Relaxed structures: RbBa2TaO5

Biaxial strain was applied to RbBa2TaO5 in the (010) plane. Positive strain is tensile. Indices refer to the conventional cell of the ordered crystal (Immm). The atoms and the rest of the lattice relaxed, so that the only stress is the imposed one.

RbBa2TaO5 (Immm), relaxed in r2SCAN+D3(BJ):
{"group": "Immm", "cell": {"a": 4.046, "b": 6.495, "c": 12.051}, "sites": [["Ba", "4j", 0, 0.5, 0.2263], ["O", "2d", 0, 0.5, 0], ["O", "8l", 0, 0.2096, 0.3784], ["Rb", "2a", 0, 0, 0], ["Ta", "2c", 0, 0, 0.5]]}

RbBa2TaO5 (Immm), -1.6% biaxial strain in the (010) plane, relaxed in r2SCAN:
{"group": "Immm", "cell": {"a": 3.995, "b": 6.613, "c": 11.885}, "sites": [["Ba", "4j", 0, 0.5, 0.2292], ["O", "2d", 0, 0.5, 0], ["O", "8l", 0, 0.2072, 0.3774], ["Rb", "2a", 0, 0, 0], ["Ta", "2c", 0, 0, 0.5]]}

RbBa2TaO5 (Immm), -1.6% biaxial strain in the (010) plane, relaxed in PBEsol:
{"group": "Immm", "cell": {"a": 3.979, "b": 6.559, "c": 11.802}, "sites": [["Ba", "4j", 0, 0.5, 0.2282], ["O", "2d", 0, 0.5, 0], ["O", "8l", 0, 0.2084, 0.3764], ["Rb", "2a", 0, 0, 0], ["Ta", "2c", 0, 0, 0.5]]}

RbBa2TaO5 (Immm), -1.6% biaxial strain in the (010) plane, relaxed in r2SCAN+D3(BJ):
{"group": "Immm", "cell": {"a": 3.981, "b": 6.581, "c": 11.859}, "sites": [["Ba", "4j", 0, 0.5, 0.2294], ["O", "2d", 0, 0.5, 0], ["O", "8l", 0, 0.2081, 0.3774], ["Rb", "2a", 0, 0, 0], ["Ta", "2c", 0, 0, 0.5]]}

RbBa2TaO5 (Immm), -0.8% biaxial strain in the (010) plane, relaxed in r2SCAN:
{"group": "Immm", "cell": {"a": 4.027, "b": 6.571, "c": 11.982}, "sites": [["Ba", "4j", 0, 0.5, 0.2276], ["O", "2d", 0, 0.5, 0], ["O", "8l", 0, 0.2079, 0.378], ["Rb", "2a", 0, 0, 0], ["Ta", "2c", 0, 0, 0.5]]}

RbBa2TaO5 (Immm), -0.8% biaxial strain in the (010) plane, relaxed in PBEsol:
{"group": "Immm", "cell": {"a": 4.011, "b": 6.516, "c": 11.898}, "sites": [["Ba", "4j", 0, 0.5, 0.2266], ["O", "2d", 0, 0.5, 0], ["O", "8l", 0, 0.2092, 0.377], ["Rb", "2a", 0, 0, 0], ["Ta", "2c", 0, 0, 0.5]]}

RbBa2TaO5 (Immm), -0.8% biaxial strain in the (010) plane, relaxed in r2SCAN+D3(BJ):
{"group": "Immm", "cell": {"a": 4.014, "b": 6.538, "c": 11.955}, "sites": [["Ba", "4j", 0, 0.5, 0.2279], ["O", "2d", 0, 0.5, 0], ["O", "8l", 0, 0.2089, 0.3779], ["Rb", "2a", 0, 0, 0], ["Ta", "2c", 0, 0, 0.5]]}

RbBa2TaO5 (Immm), +0.8% biaxial strain in the (010) plane, relaxed in r2SCAN:
{"group": "Immm", "cell": {"a": 4.092, "b": 6.49, "c": 12.175}, "sites": [["Ba", "4j", 0, 0.5, 0.2244], ["O", "2d", 0, 0.5, 0], ["O", "8l", 0, 0.2093, 0.379], ["Rb", "2a", 0, 0, 0], ["Ta", "2c", 0, 0, 0.5]]}

RbBa2TaO5 (Immm), +0.8% biaxial strain in the (010) plane, relaxed in PBEsol:
{"group": "Immm", "cell": {"a": 4.076, "b": 6.433, "c": 12.09}, "sites": [["Ba", "4j", 0, 0.5, 0.2235], ["O", "2d", 0, 0.5, 0], ["O", "8l", 0, 0.2106, 0.378], ["Rb", "2a", 0, 0, 0], ["Ta", "2c", 0, 0, 0.5]]}

RbBa2TaO5 (Immm), +0.8% biaxial strain in the (010) plane, relaxed in r2SCAN+D3(BJ):
{"group": "Immm", "cell": {"a": 4.078, "b": 6.454, "c": 12.148}, "sites": [["Ba", "4j", 0, 0.5, 0.2247], ["O", "2d", 0, 0.5, 0], ["O", "8l", 0, 0.2103, 0.379], ["Rb", "2a", 0, 0, 0], ["Ta", "2c", 0, 0, 0.5]]}

RbBa2TaO5 (Immm), +1.6% biaxial strain in the (010) plane, relaxed in r2SCAN:
{"group": "Immm", "cell": {"a": 4.125, "b": 6.452, "c": 12.272}, "sites": [["Ba", "4j", 0, 0.5, 0.2228], ["O", "2d", 0, 0.5, 0], ["O", "8l", 0, 0.2099, 0.3796], ["Rb", "2a", 0, 0, 0], ["Ta", "2c", 0, 0, 0.5]]}

RbBa2TaO5 (Immm), +1.6% biaxial strain in the (010) plane, relaxed in PBEsol:
{"group": "Immm", "cell": {"a": 4.109, "b": 6.394, "c": 12.186}, "sites": [["Ba", "4j", 0, 0.5, 0.222], ["O", "2d", 0, 0.5, 0], ["O", "8l", 0, 0.2112, 0.3785], ["Rb", "2a", 0, 0, 0], ["Ta", "2c", 0, 0, 0.5]]}

RbBa2TaO5 (Immm), +1.6% biaxial strain in the (010) plane, relaxed in r2SCAN+D3(BJ):
{"group": "Immm", "cell": {"a": 4.111, "b": 6.415, "c": 12.244}, "sites": [["Ba", "4j", 0, 0.5, 0.2231], ["O", "2d", 0, 0.5, 0], ["O", "8l", 0, 0.211, 0.3795], ["Rb", "2a", 0, 0, 0], ["Ta", "2c", 0, 0, 0.5]]}

RbBa2TaO5 (Immm), +1.6% biaxial strain in the (010) plane, other dimensions held, relaxed in r2SCAN:
{"group": "Immm", "cell": {"a": 4.125, "b": 6.53, "c": 12.272}, "sites": [["Ba", "4j", 0, 0.5, 0.223], ["O", "2d", 0, 0.5, 0], ["O", "8l", 0, 0.2079, 0.3795], ["Rb", "2a", 0, 0, 0], ["Ta", "2c", 0, 0, 0.5]]}

RbBa2TaO5 (Immm), +1.6% biaxial strain in the (010) plane, other dimensions held, relaxed in PBEsol:
{"group": "Immm", "cell": {"a": 4.109, "b": 6.474, "c": 12.186}, "sites": [["Ba", "4j", 0, 0.5, 0.2222], ["O", "2d", 0, 0.5, 0], ["O", "8l", 0, 0.2091, 0.3784], ["Rb", "2a", 0, 0, 0], ["Ta", "2c", 0, 0, 0.5]]}

RbBa2TaO5 (Immm), +1.6% biaxial strain in the (010) plane, other dimensions held, relaxed in r2SCAN+D3(BJ):
{"group": "Immm", "cell": {"a": 4.111, "b": 6.495, "c": 12.244}, "sites": [["Ba", "4j", 0, 0.5, 0.2235], ["O", "2d", 0, 0.5, 0], ["O", "8l", 0, 0.2089, 0.3794], ["Rb", "2a", 0, 0, 0], ["Ta", "2c", 0, 0, 0.5]]}
